Relaxed structures from a DFT study of interstitial K at the Frank partial of interstitial type in Si (Fd-3m)

They can include metastable forms and reference structures, such as a clean host or a free molecule. Learned potentials proposed many of the starting structures, and made any amorphous part.

The defect in the dipole's cell (KSi624, charge -1), relaxed in r2SCAN:
625
Lattice="20.0514 -20.3168 -0.0005 20.2121 20.3168 -0.0013 0 0 15.3992" pbc="T T T"
Si 25.352 -12.417 0.025
Si 18.627 -9.776 0.018
Si 20.875 -9.048 0.043
Si 14.142 -6.729 0.035
Si 30.013 4.565 0.017
Si 23.363 5.909 0.047
Si 18.819 9.011 0.032
Si 21.068 9.762 0
Si 14.346 12.384 0.032
Si 25.367 -10.078 0.068
Si 27.656 -9.558 0.116
Si 27.651 -7.182 0.141
Si 20.889 -6.706 0.087
Si 23.163 -6.05 0.114
Si 16.374 -5.886 0.067
Si 16.383 -3.51 0.121
Si 11.809 -2.794 0.117
Si 18.657 -2.747 0.138
Si 21.059 2.734 0.145
Si 23.349 3.505 0.145
Si 16.467 3.598 0.145
Si 16.514 5.972 0.101
Si 9.783 6.545 0.138
Si 18.796 6.659 0.071
Si 12.05 7.125 0.126
Si 12.049 9.504 0.115
Si 14.334 10.041 0.064
Si 29.921 -6.613 0.162
Si 29.938 -4.228 0.234
Si 23.179 -3.693 0.16
Si 25.458 -3.056 0.197
Si 18.704 -0.375 0.202
Si 20.975 0.357 0.214
Si 14.178 2.892 0.173
Si 9.76 4.152 0.18
Si 14.181 0.475 0.286
Si 25.357 -0.696 0.359
Si 11.921 -0.289 0.427
Si 27.594 4.24 0.482
Si 27.526 -0.006 0.859
Si 8.297 -1.332 1.466
Si 31.325 1.339 1.479
Si 6.009 -1.135 1.59
Si 5.945 1.125 1.648
Si 33.622 1.146 1.621
Si 33.722 -1.119 1.688
Si 3.833 1.948 1.736
Si 37.796 1.975 1.746
Si 26.865 6.222 1.66
Si 22.082 18.346 1.727
Si 19.732 -19.153 1.756
Si 17.54 -15.999 1.842
Si 6.398 -4.756 1.831
Si 8.517 -3.624 1.836
Si 35.833 -1.951 1.751
Si 26.953 2.368 1.788
Si 31.152 3.673 1.838
Si 33.283 4.798 1.844
Si 28.919 7.397 1.844
Si 22.136 16.005 1.825
Si 19.933 19.152 1.751
Si 24.109 -16.071 1.871
Si 19.738 -15.214 1.857
Si 26.44 -13.269 1.95
Si 13.068 -13.184 1.865
Si 19.738 -12.884 1.899
Si 15.253 -12.223 1.889
Si 21.975 -12.167 1.923
Si 15.257 -9.863 1.924
Si 10.843 -9.497 1.88
Si 17.486 -9.03 1.949
Si 10.877 -7.139 1.879
Si 33.332 -4.757 1.924
Si 35.624 -4.255 1.877
Si 6.357 4.726 1.901
Si 22.222 9.022 1.927
Si 28.927 9.727 1.872
Si 24.439 9.91 1.9
Si 17.719 12.144 1.919
Si 24.449 12.264 1.875
Si 19.954 12.874 1.888
Si 26.635 13.237 1.852
Si 19.943 15.207 1.85
Si 28.744 -10.469 2.045
Si 21.995 -9.836 1.967
Si 24.274 -9.224 1.997
Si 24.289 -6.868 2.039
Si 17.498 -6.671 1.993
Si 12.991 -5.994 1.969
Si 19.757 -5.922 2.017
Si 12.977 -3.57 2.036
Si 24.525 2.516 2
Si 19.942 5.88 1.997
Si 22.207 6.654 1.963
Si 15.403 6.816 2.023
Si 8.696 7.473 2.049
Si 15.425 9.179 1.99
Si 17.701 9.807 1.956
Si 10.962 10.411 2.047
Si 13.258 13.234 1.961
Si 31.01 -7.533 2.071
Si 26.575 -6.271 2.077
Si 26.6 -3.88 2.126
Si 19.776 -3.565 2.064
Si 22.054 -2.873 2.091
Si 15.233 -2.727 2.056
Si 17.572 0.417 2.136
Si 17.611 2.791 2.074
Si 10.798 3.149 2.14
Si 19.902 3.515 2.055
Si 13.079 3.792 2.088
Si 13.121 6.196 2.054
Si 28.899 -3.308 2.226
Si 22.023 -0.512 2.164
Si 15.309 -0.336 2.185
Si 24.264 0.168 2.238
Si 10.881 0.717 2.428
Si 28.799 -0.949 2.641
Si 8.824 -0.065 3.33
Si 30.83 0.058 3.36
Si 5.032 -1.924 3.538
Si 32.516 -1.602 3.602
Si 2.875 -1.161 3.641
Si 7.148 1.594 3.567
Si 34.612 1.94 3.565
Si 20.745 -18.351 3.684
Si 5.191 -4.212 3.747
Si 36.832 -1.148 3.674
Si 2.833 1.15 3.662
Si 36.772 1.167 3.653
Si 25.663 6.664 3.731
Si 18.919 18.348 3.68
Si 20.816 -16.01 3.778
Si 23.036 -15.277 3.799
Si 16.441 -15.229 3.771
Si 23.069 -12.966 3.845
Si 16.413 -12.905 3.81
Si 18.629 -12.11 3.829
Si 11.953 -10.207 3.81
Si 7.591 -7.683 3.788
Si 9.72 -6.517 3.798
Si 9.741 -4.134 3.786
Si 32.242 -3.896 3.844
Si 7.445 3.874 3.822
Si 29.906 4.144 3.775
Si 34.48 4.235 3.761
Si 23.404 5.837 3.84
Si 29.971 6.562 3.762
Si 32.097 7.744 3.783
Si 25.641 9.107 3.768
Si 21.07 9.757 3.849
Si 27.754 10.275 3.803
Si 21.07 12.102 3.814
Si 16.623 12.947 3.842
Si 23.278 12.925 3.792
Si 23.234 15.246 3.757
Si 16.645 15.263 3.803
Si 18.86 16.004 3.771
Si 25.352 -12.418 3.877
Si 25.368 -10.079 3.92
Si 18.633 -9.77 3.871
Si 14.107 -9.144 3.852
Si 20.884 -9.036 3.896
Si 14.13 -6.754 3.894
Si 20.906 -6.688 3.94
Si 16.361 -5.898 3.922
Si 23.399 3.442 3.917
Si 16.515 5.972 3.95
Si 18.797 6.657 3.918
Si 18.82 9.01 3.881
Si 14.333 10.039 3.916
Si 14.346 12.382 3.885
Si 27.656 -9.561 3.97
Si 27.655 -7.186 3.998
Si 29.928 -6.63 4.028
Si 23.187 -6.018 3.969
Si 23.22 -3.649 4.015
Si 16.375 -3.52 3.977
Si 11.806 -2.796 3.972
Si 18.648 -2.756 3.993
Si 27.942 2.569 3.969
Si 21.082 2.709 3.959
Si 14.177 2.891 4.023
Si 16.465 3.598 3.994
Si 9.76 4.152 4.031
Si 9.784 6.545 3.989
Si 12.05 7.124 3.977
Si 12.05 9.501 3.968
Si 29.946 -4.255 4.111
Si 25.511 -2.965 4.059
Si 18.687 -0.384 4.063
Si 20.952 0.341 4.075
Si 14.181 0.475 4.138
Si 25.492 -0.56 4.186
Si 11.921 -0.291 4.279
Si 27.784 0.126 4.453
Si 8.297 -1.333 5.317
Si 6.01 -1.133 5.439
Si 31.343 1.339 5.353
Si 33.722 -1.123 5.526
Si 5.946 1.127 5.498
Si 33.636 1.141 5.47
Si 19.722 -19.151 5.601
Si 35.832 -1.954 5.598
Si 3.834 1.95 5.586
Si 37.785 1.976 5.587
Si 22.077 18.353 5.575
Si 19.928 19.155 5.601
Si 24.11 -16.07 5.721
Si 17.536 -15.998 5.691
Si 19.735 -15.213 5.707
Si 13.051 -13.195 5.705
Si 19.74 -12.882 5.749
Si 15.238 -12.225 5.732
Si 10.801 -9.549 5.728
Si 10.873 -7.179 5.728
Si 6.397 -4.759 5.681
Si 35.624 -4.256 5.728
Si 8.515 -3.625 5.687
Si 31.14 3.648 5.687
Si 33.261 4.79 5.687
Si 26.757 5.961 5.722
Si 28.83 7.206 5.701
Si 28.906 9.584 5.712
Si 24.472 9.838 5.702
Si 24.465 12.214 5.693
Si 19.951 12.874 5.734
Si 26.632 13.232 5.702
Si 19.939 15.208 5.698
Si 22.129 16.013 5.67
Si 26.442 -13.268 5.8
Si 21.978 -12.163 5.773
Si 15.257 -9.865 5.772
Si 22.001 -9.83 5.818
Si 24.279 -9.214 5.847
Si 17.488 -9.024 5.798
Si 17.508 -6.663 5.842
Si 12.977 -6.006 5.819
Si 33.33 -4.747 5.77
Si 26.725 3.513 5.828
Si 6.358 4.727 5.752
Si 19.959 5.871 5.83
Si 22.239 6.621 5.778
Si 22.238 8.993 5.756
Si 15.424 9.178 5.84
Si 17.7 9.807 5.803
Si 17.716 12.144 5.767
Si 13.258 13.241 5.811
Si 28.746 -10.468 5.898
Si 31.013 -7.54 5.933
Si 24.301 -6.855 5.89
Si 26.584 -6.249 5.925
Si 19.77 -5.902 5.867
Si 12.975 -3.579 5.886
Si 19.8 -3.541 5.913
Si 22.086 -2.825 5.94
Si 15.228 -2.729 5.907
Si 24.473 2.682 5.899
Si 17.621 2.79 5.914
Si 19.92 3.507 5.882
Si 13.08 3.792 5.939
Si 13.121 6.195 5.904
Si 15.403 6.816 5.872
Si 8.698 7.474 5.901
Si 10.965 10.407 5.904
Si 26.616 -3.849 5.976
Si 22.107 -0.451 5.999
Si 15.303 -0.338 6.039
Si 17.564 0.416 5.991
Si 10.799 3.149 5.99
Si 28.898 -3.229 6.065
Si 24.371 0.293 6.066
Si 10.882 0.718 6.278
Si 28.817 -0.818 6.422
Si 8.825 -0.062 7.177
Si 30.858 0.065 7.233
Si 5.029 -1.921 7.384
Si 7.147 1.595 7.417
Si 34.621 1.94 7.413
Si 20.741 -18.349 7.529
Si 32.532 -1.598 7.454
Si 2.874 -1.157 7.488
Si 36.828 -1.148 7.522
Si 2.829 1.153 7.509
Si 36.778 1.168 7.503
Si 18.916 18.348 7.53
Si 20.815 -16.008 7.626
Si 23.036 -15.276 7.649
Si 16.432 -15.228 7.618
Si 7.602 -7.704 7.621
Si 9.718 -6.523 7.636
Si 5.187 -4.207 7.589
Si 9.747 -4.141 7.63
Si 29.928 4.17 7.643
Si 34.469 4.234 7.605
Si 29.977 6.559 7.625
Si 25.583 6.748 7.639
Si 32.095 7.74 7.63
Si 25.615 9.151 7.642
Si 27.755 10.249 7.631
Si 23.281 12.914 7.606
Si 23.235 15.238 7.585
Si 18.859 16.004 7.62
Si 23.074 -12.964 7.693
Si 16.408 -12.904 7.652
Si 25.356 -12.413 7.726
Si 18.626 -12.107 7.675
Si 11.949 -10.214 7.651
Si 18.637 -9.766 7.718
Si 14.101 -9.146 7.695
Si 20.888 -9.028 7.744
Si 14.132 -6.756 7.737
Si 32.244 -3.887 7.695
Si 7.446 3.875 7.672
Si 23.354 5.877 7.731
Si 18.823 9.006 7.722
Si 21.076 9.746 7.679
Si 21.072 12.093 7.651
Si 14.345 12.387 7.735
Si 16.623 12.947 7.693
Si 16.644 15.262 7.654
Si 25.372 -10.073 7.769
Si 27.66 -9.55 7.819
Si 27.657 -7.172 7.846
Si 20.914 -6.678 7.788
Si 23.194 -5.999 7.816
Si 16.363 -5.896 7.768
Si 16.381 -3.518 7.823
Si 11.806 -2.795 7.818
Si 18.655 -2.749 7.839
Si 21.046 2.725 7.826
Si 27.886 2.791 7.825
Si 23.319 3.497 7.806
Si 16.475 3.597 7.838
Si 16.521 5.971 7.793
Si 9.785 6.544 7.839
Si 18.805 6.653 7.754
Si 12.053 7.122 7.829
Si 12.051 9.499 7.822
Si 14.333 10.042 7.765
Si 29.925 -6.598 7.872
Si 29.94 -4.207 7.947
Si 23.234 -3.626 7.862
Si 25.52 -2.924 7.902
Si 18.706 -0.379 7.904
Si 20.978 0.354 7.91
Si 14.183 2.892 7.871
Si 9.761 4.153 7.881
Si 25.507 -0.506 8.025
Si 14.18 0.477 7.989
Si 11.922 -0.29 8.128
Si 27.759 0.273 8.216
Si 8.297 -1.331 9.161
Si 31.366 1.353 9.217
Si 6.01 -1.132 9.286
Si 5.944 1.127 9.346
Si 33.654 1.147 9.325
Si 33.724 -1.117 9.384
Si 3.831 1.949 9.435
Si 37.792 1.977 9.435
Si 22.08 18.346 9.418
Si 19.932 19.153 9.447
Si 19.728 -19.152 9.45
Si 17.534 -15.997 9.536
Si 6.399 -4.755 9.517
Si 8.516 -3.622 9.525
Si 35.833 -1.952 9.452
Si 33.269 4.795 9.543
Si 24.431 9.915 9.538
Si 24.446 12.267 9.533
Si 26.632 13.239 9.527
Si 19.943 15.203 9.543
Si 22.134 16.005 9.507
Si 24.11 -16.071 9.57
Si 19.735 -15.211 9.555
Si 26.443 -13.268 9.649
Si 13.059 -13.191 9.55
Si 19.745 -12.88 9.592
Si 15.244 -12.221 9.579
Si 21.982 -12.159 9.619
Si 15.26 -9.862 9.615
Si 10.803 -9.541 9.568
Si 17.49 -9.02 9.643
Si 10.873 -7.173 9.568
Si 33.327 -4.742 9.622
Si 35.623 -4.255 9.579
Si 31.151 3.658 9.553
Si 6.358 4.727 9.6
Si 26.722 6.059 9.593
Si 22.194 6.654 9.647
Si 28.828 7.235 9.55
Si 22.217 9.021 9.613
Si 28.905 9.605 9.557
Si 17.705 9.804 9.649
Si 17.72 12.141 9.614
Si 19.956 12.868 9.577
Si 28.747 -10.467 9.744
Si 22.005 -9.825 9.665
Si 24.283 -9.206 9.695
Si 24.305 -6.844 9.736
Si 17.512 -6.658 9.688
Si 12.98 -6.003 9.661
Si 19.774 -5.896 9.714
Si 12.978 -3.576 9.73
Si 19.899 3.517 9.747
Si 26.685 3.63 9.723
Si 19.934 5.882 9.689
Si 15.408 6.814 9.718
Si 8.698 7.475 9.749
Si 15.428 9.177 9.686
Si 13.256 13.246 9.662
Si 31.008 -7.523 9.776
Si 26.587 -6.231 9.77
Si 26.618 -3.823 9.818
Si 19.806 -3.533 9.76
Si 22.091 -2.812 9.786
Si 15.232 -2.727 9.752
Si 22.112 -0.436 9.846
Si 17.577 0.417 9.836
Si 24.46 2.719 9.751
Si 17.612 2.792 9.771
Si 10.801 3.15 9.839
Si 13.084 3.792 9.787
Si 13.126 6.194 9.753
Si 10.963 10.417 9.751
Si 28.893 -3.166 9.897
Si 15.313 -0.337 9.885
Si 24.371 0.323 9.91
Si 10.88 0.718 10.127
Si 28.796 -0.718 10.233
Si 8.823 -0.064 11.026
Si 30.852 0.097 11.094
Si 5.032 -1.923 11.232
Si 32.519 -1.586 11.306
Si 2.873 -1.165 11.337
Si 7.145 1.594 11.266
Si 34.636 1.946 11.267
Si 20.742 -18.351 11.38
Si 5.191 -4.211 11.434
Si 36.839 -1.147 11.37
Si 2.829 1.147 11.359
Si 36.79 1.169 11.354
Si 25.521 6.899 11.438
Si 23.231 15.254 11.438
Si 18.925 18.346 11.378
Si 20.815 -16.009 11.474
Si 23.036 -15.276 11.497
Si 16.442 -15.226 11.469
Si 23.07 -12.965 11.542
Si 16.424 -12.901 11.493
Si 18.638 -12.105 11.519
Si 11.958 -10.193 11.491
Si 14.112 -9.135 11.54
Si 7.592 -7.665 11.459
Si 9.72 -6.507 11.475
Si 9.742 -4.128 11.474
Si 32.237 -3.879 11.548
Si 7.445 3.874 11.521
Si 29.934 4.218 11.503
Si 34.478 4.24 11.458
Si 29.99 6.606 11.472
Si 32.114 7.765 11.473
Si 25.577 9.264 11.467
Si 21.066 9.76 11.541
Si 27.746 10.3 11.46
Si 21.068 12.104 11.507
Si 16.628 12.944 11.54
Si 23.272 12.937 11.459
Si 16.649 15.26 11.501
Si 18.866 16 11.468
Si 25.353 -12.414 11.574
Si 25.371 -10.074 11.616
Si 18.64 -9.765 11.563
Si 20.889 -9.028 11.591
Si 14.136 -6.747 11.581
Si 20.912 -6.679 11.635
Si 16.368 -5.89 11.614
Si 23.34 5.913 11.581
Si 16.515 5.972 11.649
Si 18.795 6.659 11.617
Si 18.818 9.011 11.578
Si 14.336 10.039 11.612
Si 14.348 12.383 11.58
Si 27.66 -9.552 11.663
Si 27.655 -7.175 11.686
Si 29.917 -6.582 11.714
Si 23.191 -6.004 11.663
Si 23.226 -3.63 11.709
Si 16.384 -3.513 11.67
Si 25.508 -2.933 11.75
Si 11.807 -2.793 11.662
Si 18.658 -2.744 11.687
Si 21.05 2.738 11.683
Si 14.18 2.892 11.723
Si 27.818 2.952 11.725
Si 23.325 3.523 11.666
Si 16.469 3.598 11.694
Si 9.761 4.152 11.729
Si 9.785 6.545 11.688
Si 12.053 7.124 11.676
Si 12.052 9.502 11.666
Si 29.925 -4.181 11.781
Si 18.715 -0.374 11.755
Si 20.989 0.365 11.764
Si 14.182 0.476 11.835
Si 25.47 -0.516 11.873
Si 11.922 -0.289 11.975
Si 27.702 0.251 12.076
Si 8.295 -1.329 13.012
Si 6.008 -1.135 13.137
Si 31.421 1.368 13.087
Si 33.735 -1.124 13.226
Si 5.944 1.125 13.197
Si 33.695 1.144 13.187
Si 19.728 -19.154 13.303
Si 35.845 -1.957 13.295
Si 3.831 1.947 13.284
Si 37.792 1.976 13.292
Si 22.082 18.345 13.275
Si 19.933 19.151 13.3
Si 24.109 -16.072 13.419
Si 17.54 -15.998 13.387
Si 19.738 -15.214 13.404
Si 13.096 -13.16 13.383
Si 19.739 -12.884 13.445
Si 15.276 -12.209 13.42
Si 10.82 -9.512 13.41
Si 10.871 -7.148 13.413
Si 6.397 -4.748 13.37
Si 35.628 -4.259 13.425
Si 8.516 -3.62 13.377
Si 31.164 3.739 13.426
Si 6.357 4.726 13.449
Si 33.3 4.825 13.403
Si 26.656 6.306 13.369
Si 28.846 7.328 13.38
Si 28.9 9.681 13.389
Si 24.418 9.953 13.398
Si 24.437 12.295 13.389
Si 19.955 12.873 13.434
Si 26.632 13.248 13.382
Si 19.944 15.206 13.397
Si 22.137 16.003 13.37
Si 26.441 -13.268 13.498
Si 21.977 -12.166 13.47
Si 15.27 -9.85 13.46
Si 21.996 -9.834 13.514
Si 24.275 -9.22 13.542
Si 17.499 -9.016 13.491
Si 17.514 -6.654 13.536
Si 12.985 -5.996 13.509
Si 33.333 -4.753 13.462
Si 19.939 5.884 13.547
Si 22.201 6.66 13.515
Si 22.216 9.03 13.472
Si 15.426 9.178 13.538
Si 17.702 9.807 13.504
Si 17.72 12.144 13.468
Si 13.259 13.237 13.506
Si 28.745 -10.466 13.592
Si 31.008 -7.524 13.613
Si 24.29 -6.864 13.584
Si 26.576 -6.265 13.614
Si 19.775 -5.895 13.563
Si 12.976 -3.571 13.578
Si 19.805 -3.53 13.608
Si 22.092 -2.811 13.637
Si 15.233 -2.726 13.601
Si 17.615 2.793 13.624
Si 24.475 2.768 13.621
Si 19.907 3.519 13.607
Si 13.08 3.792 13.638
Si 26.594 3.963 13.624
Si 13.122 6.195 13.604
Si 15.404 6.816 13.572
Si 8.697 7.475 13.598
Si 10.962 10.417 13.594
Si 26.59 -3.872 13.659
Si 22.126 -0.425 13.704
Si 15.309 -0.336 13.732
Si 17.573 0.419 13.683
Si 10.799 3.149 13.689
Si 28.861 -3.223 13.769
Si 24.398 0.33 13.784
Si 10.88 0.717 13.976
Si 28.697 -0.819 14.202
K 28.799 2.045 14.461
Si 8.824 -0.065 14.877
Si 30.867 -0.022 14.914
Si 5.032 -1.925 15.086
Si 7.146 1.593 15.116
Si 34.639 1.946 15.137
Si 20.744 -18.352 15.232
Si 32.556 -1.637 15.151
Si 2.875 -1.164 15.191
Si 36.833 -1.15 15.223
Si 2.832 1.148 15.21
Si 36.792 1.165 15.213
Si 18.921 18.347 15.231
Si 20.815 -16.01 15.326
Si 23.036 -15.278 15.347
Si 16.45 -15.226 15.32
Si 11.987 -10.123 15.344
Si 7.592 -7.654 15.319
Si 9.725 -6.505 15.335
Si 5.193 -4.214 15.293
Si 9.74 -4.125 15.328
Si 34.491 4.24 15.315
Si 30.093 6.861 15.304
Si 25.518 6.978 15.306
Si 32.223 7.862 15.316
Si 25.567 9.322 15.334
Si 27.76 10.313 15.329
Si 23.281 12.923 15.336
Si 23.235 15.244 15.304
Si 18.864 16.002 15.32
Si 23.069 -12.966 15.393
Si 16.412 -12.904 15.355
Si 18.627 -12.113 15.375
Si 14.141 -9.109 15.392
Si 32.246 -3.918 15.393
Si 7.444 3.874 15.371
Si 21.07 12.105 15.363
Si 16.625 12.947 15.392
Si 16.647 15.262 15.353
